Relaxed surfaces of TiO2 (Pbcn)

Miller indices refer to the conventional cell with roughly a = 4.5 Å, b = 5.5 Å, c = 4.9 Å. A slab's termination, or an adsorbate's site, needn't be the most stable one. Unless it was free, the lattice is the bulk crystal's, which may come from another functional.

A (111) slab with H2O added as an adsorbate (2 H, 25 O and 12 Ti atoms), relaxed in r2SCAN with the first 12 atoms held:
39
Lattice="6.679 0 0 3.0934 6.4412 0 0 0 22.841" pbc="T T F"
O 3.234 5.808 6.184
O 5.254 3.786 6.536
O 7.372 5.561 6.527
O 2.283 3.334 7.031
Ti 7.004 3.893 7.12
Ti 5.552 0.31 7.196
O 6.988 1.786 7.189
Ti 3.805 4.54 7.294
Ti 2.081 1.535 7.76
O 4.04 1.447 7.939
O 5.066 6.061 8.163
O 9.117 5.804 8.638
O 6.86 4.061 8.955
O 4.236 3.85 9.223
O 2.047 2.063 9.499
Ti 5.548 5.306 9.751
Ti 4.068 2.164 9.869
O 5.879 1.698 10.092
O 3.869 0.014 10.244
Ti 8.747 5.987 10.53
Ti 7.283 2.837 10.553
O 4.12 6.099 10.837
O 8.611 4.298 11.124
O 5.99 4.098 11.368
O 3.742 2.296 11.749
O 1.099 2.095 12.167
O 5.722 0.287 12.395
Ti 0.979 0.188 12.564
Ti 2.392 3.562 13.039
Ti 5.844 4.329 13.17
O 3.871 4.787 13.248
O 5.805 6.337 13.236
Ti 4.312 1.407 13.296
O 7.607 4.362 13.819
O 5.463 2.682 13.875
O 2.929 2.348 14.204
H 7.839 5.692 14.707
O 4.866 0.197 15.011
H 4.293 0.34 15.77

A (111) slab with H2O added as an adsorbate (2 H, 25 O and 12 Ti atoms), relaxed in r2SCAN with the first 12 atoms held:
39
Lattice="6.679 0 0 3.0934 6.4412 0 0 0 22.841" pbc="T T F"
O 3.234 5.808 6.184
O 5.254 3.786 6.536
O 7.372 5.561 6.527
O 2.283 3.334 7.031
Ti 7.004 3.893 7.12
Ti 5.552 0.31 7.196
O 6.988 1.786 7.189
Ti 3.805 4.54 7.294
Ti 2.081 1.535 7.76
O 4.04 1.447 7.939
O 5.066 6.061 8.163
O 9.117 5.804 8.638
O 6.862 4.066 8.957
O 4.24 3.86 9.21
O 2.051 2.071 9.486
Ti 4.092 2.162 9.778
Ti 5.575 5.307 9.764
O 5.883 1.7 10.084
O 3.882 0.016 10.262
Ti 8.767 5.99 10.528
Ti 7.268 2.864 10.594
O 4.133 6.096 10.833
O 8.629 4.308 11.13
O 6.009 4.104 11.411
O 3.73 2.339 11.689
O 1.122 2.091 12.169
O 5.738 0.282 12.405
Ti 1.022 0.16 12.565
Ti 2.381 3.589 13.044
Ti 4.22 1.358 13.089
O 3.9 4.804 13.246
O 5.877 6.4 13.178
Ti 5.853 4.239 13.303
O 5.49 2.547 13.821
O 7.626 4.33 13.84
O 2.986 2.369 14.176
O 5.446 4.686 15.506
H 4.757 4.023 15.661
H 6.241 4.345 15.935

A (111) slab with H2O added as an adsorbate (2 H, 25 O and 12 Ti atoms), relaxed in r2SCAN with the first 12 atoms held:
39
Lattice="6.679 0 0 3.0934 6.4412 0 0 0 22.841" pbc="T T F"
O 3.234 5.808 6.184
O 5.254 3.786 6.536
O 7.372 5.561 6.527
O 2.283 3.334 7.031
Ti 7.004 3.893 7.12
Ti 5.552 0.31 7.196
O 6.988 1.786 7.189
Ti 3.805 4.54 7.294
Ti 2.081 1.535 7.76
O 4.04 1.447 7.939
O 5.066 6.061 8.163
O 9.117 5.804 8.638
O 6.851 4.068 8.95
O 4.239 3.851 9.23
O 2.066 2.061 9.49
Ti 4.117 2.136 9.767
Ti 5.499 5.389 9.834
O 5.907 1.685 10.089
O 3.881 0.035 10.276
Ti 7.323 2.884 10.524
Ti 8.852 6.029 10.516
O 4.094 6.112 10.874
O 8.618 4.316 11.121
O 5.989 4.102 11.382
O 3.734 2.367 11.715
O 1.122 2.1 12.126
O 5.671 0.29 12.452
Ti 0.839 0.282 12.891
Ti 2.367 3.61 12.989
Ti 4.108 1.336 13.092
O 5.899 6.334 13.12
Ti 5.844 4.386 13.151
O 3.884 4.787 13.271
O 7.575 4.309 13.784
O 5.462 2.613 13.912
O 2.94 2.335 14.149
H 6.24 2.123 14.294
O 0.659 0.963 14.601
H 1.457 1.451 14.884

A (111) slab with H2O added as an adsorbate (2 H, 25 O and 12 Ti atoms), relaxed in r2SCAN with the first 12 atoms held:
39
Lattice="6.679 0 0 3.0934 6.4412 0 0 0 22.841" pbc="T T F"
O 3.234 5.808 6.184
O 5.254 3.786 6.536
O 7.372 5.561 6.527
O 2.283 3.334 7.031
Ti 7.004 3.893 7.12
Ti 5.552 0.31 7.196
O 6.988 1.786 7.189
Ti 3.805 4.54 7.294
Ti 2.081 1.535 7.76
O 4.04 1.447 7.939
O 5.066 6.061 8.163
O 9.117 5.804 8.638
O 6.85 4.074 8.951
O 4.238 3.854 9.228
O 2.063 2.06 9.488
Ti 4.11 2.138 9.773
Ti 5.523 5.342 9.8
O 5.905 1.684 10.075
O 3.874 0.029 10.269
Ti 7.312 2.874 10.543
Ti 8.806 6.028 10.534
O 4.112 6.11 10.878
O 8.623 4.311 11.113
O 5.993 4.086 11.383
O 3.743 2.355 11.705
O 1.132 2.1 12.129
O 5.697 0.277 12.423
Ti 0.969 0.191 12.728
Ti 2.363 3.602 12.999
Ti 4.192 1.37 13.104
O 5.892 6.342 13.149
Ti 5.844 4.26 13.192
O 3.896 4.786 13.273
O 7.597 4.317 13.799
O 5.464 2.587 13.85
O 2.926 2.334 14.159
H 6.65 1.712 14.5
O 0.686 1.02 14.62
H 1.527 1.523 14.758

A (111) slab with NH3 added as an adsorbate (3 H, 1 N, 24 O and 12 Ti atoms), relaxed in r2SCAN with the first 12 atoms held:
40
Lattice="6.679 0 0 3.0934 6.4412 0 0 0 22.841" pbc="T T F"
O 3.234 5.808 6.184
O 5.254 3.786 6.536
O 7.372 5.561 6.527
O 2.283 3.334 7.031
Ti 7.004 3.893 7.12
Ti 5.552 0.31 7.196
O 6.988 1.786 7.189
Ti 3.805 4.54 7.294
Ti 2.081 1.535 7.76
O 4.04 1.447 7.939
O 5.066 6.061 8.163
O 9.117 5.804 8.638
O 6.86 4.06 8.955
O 4.236 3.85 9.224
O 2.046 2.063 9.5
Ti 5.552 5.302 9.747
Ti 4.06 2.168 9.876
O 5.877 1.695 10.097
O 3.867 0.015 10.253
Ti 8.745 5.992 10.521
Ti 7.277 2.831 10.552
O 4.119 6.096 10.832
O 8.611 4.309 11.119
O 5.993 4.101 11.371
O 3.737 2.303 11.749
O 1.106 2.092 12.16
O 5.737 0.298 12.426
Ti 0.985 0.186 12.553
Ti 2.394 3.577 13.025
Ti 5.863 4.332 13.175
Ti 4.307 1.407 13.309
O 3.88 4.804 13.261
O 5.82 6.341 13.256
O 7.613 4.341 13.802
O 5.467 2.682 13.892
O 2.916 2.368 14.205
H 7.863 5.775 15.058
N 4.704 0.336 15.245
H 5.542 0.666 15.709
H 3.914 0.518 15.853

A (111) slab with NH3 added as an adsorbate (3 H, 1 N, 24 O and 12 Ti atoms), relaxed in r2SCAN with the first 12 atoms held:
40
Lattice="6.679 0 0 3.0934 6.4412 0 0 0 22.841" pbc="T T F"
O 3.234 5.808 6.184
O 5.254 3.786 6.536
O 7.372 5.561 6.527
O 2.283 3.334 7.031
Ti 7.004 3.893 7.12
Ti 5.552 0.31 7.196
O 6.988 1.786 7.189
Ti 3.805 4.54 7.294
Ti 2.081 1.535 7.76
O 4.04 1.447 7.939
O 5.066 6.061 8.163
O 9.117 5.804 8.638
O 6.863 4.067 8.956
O 4.24 3.861 9.208
O 2.051 2.075 9.482
Ti 4.089 2.162 9.777
Ti 5.574 5.297 9.766
O 5.879 1.699 10.083
O 3.879 0.019 10.269
Ti 8.761 5.993 10.522
Ti 7.255 2.879 10.606
O 4.132 6.095 10.82
O 8.635 4.308 11.127
O 6.009 4.108 11.415
O 3.735 2.349 11.693
O 1.122 2.089 12.166
O 5.746 0.284 12.403
Ti 1.023 0.16 12.545
Ti 2.395 3.595 13.035
Ti 4.215 1.352 13.084
O 5.878 6.421 13.197
O 3.902 4.815 13.25
Ti 5.853 4.21 13.353
O 7.643 4.331 13.828
O 5.503 2.529 13.854
O 2.99 2.369 14.176
N 5.479 4.73 15.517
H 5.476 5.728 15.697
H 4.575 4.338 15.758
H 6.197 4.294 16.083

A (111) slab with NH3 added as an adsorbate (3 H, 1 N, 24 O and 12 Ti atoms), relaxed in r2SCAN with the first 12 atoms held:
40
Lattice="6.679 0 0 3.0934 6.4412 0 0 0 22.841" pbc="T T F"
O 3.234 5.808 6.184
O 5.254 3.786 6.536
O 7.372 5.561 6.527
O 2.283 3.334 7.031
Ti 7.004 3.893 7.12
Ti 5.552 0.31 7.196
O 6.988 1.786 7.189
Ti 3.805 4.54 7.294
Ti 2.081 1.535 7.76
O 4.04 1.447 7.939
O 5.066 6.061 8.163
O 9.117 5.804 8.638
O 6.854 4.069 8.955
O 4.24 3.855 9.222
O 2.06 2.061 9.491
Ti 4.115 2.14 9.77
Ti 5.524 5.344 9.801
O 5.91 1.689 10.076
O 3.875 0.031 10.267
Ti 7.316 2.881 10.543
Ti 8.806 6.027 10.543
O 4.113 6.106 10.873
O 8.617 4.311 11.123
O 5.995 4.089 11.375
O 3.732 2.373 11.687
O 1.114 2.108 12.166
O 5.696 0.285 12.413
Ti 0.989 0.22 12.718
Ti 2.359 3.608 13.023
Ti 4.204 1.394 13.081
O 5.9 6.359 13.135
Ti 5.846 4.27 13.185
O 3.899 4.804 13.287
O 5.449 2.619 13.829
O 7.598 4.338 13.828
O 2.949 2.346 14.157
N 0.654 0.86 14.792
H 6.633 1.609 14.762
H 1.538 1.271 15.089
H 0.365 0.129 15.429

A (111) slab (24 O and 12 Ti atoms), relaxed in r2SCAN with the first 12 atoms held:
36
Lattice="6.679 0 0 3.0934 6.4412 0 0 0 22.841" pbc="T T F"
O 3.234 5.808 6.184
O 5.254 3.786 6.536
O 7.372 5.561 6.527
O 2.283 3.334 7.031
Ti 7.004 3.893 7.12
Ti 5.552 0.31 7.196
O 6.988 1.786 7.189
Ti 3.805 4.54 7.294
Ti 2.081 1.535 7.76
O 4.04 1.447 7.939
O 5.066 6.061 8.163
O 9.117 5.804 8.638
O 6.859 4.071 8.956
O 4.238 3.855 9.224
O 2.052 2.062 9.491
Ti 4.1 2.138 9.799
Ti 5.547 5.29 9.761
O 5.901 1.689 10.077
O 3.862 0.034 10.262
Ti 8.756 6.027 10.541
Ti 7.31 2.873 10.578
O 4.125 6.102 10.849
O 8.618 4.31 11.115
O 5.998 4.093 11.384
O 3.738 2.362 11.704
O 1.113 2.102 12.177
O 5.723 0.277 12.401
Ti 1.003 0.187 12.58
Ti 2.373 3.621 13.044
Ti 4.212 1.413 13.144
Ti 5.854 4.271 13.219
O 5.87 6.377 13.151
O 3.895 4.829 13.309
O 5.485 2.603 13.814
O 7.603 4.376 13.803
O 2.945 2.356 14.158
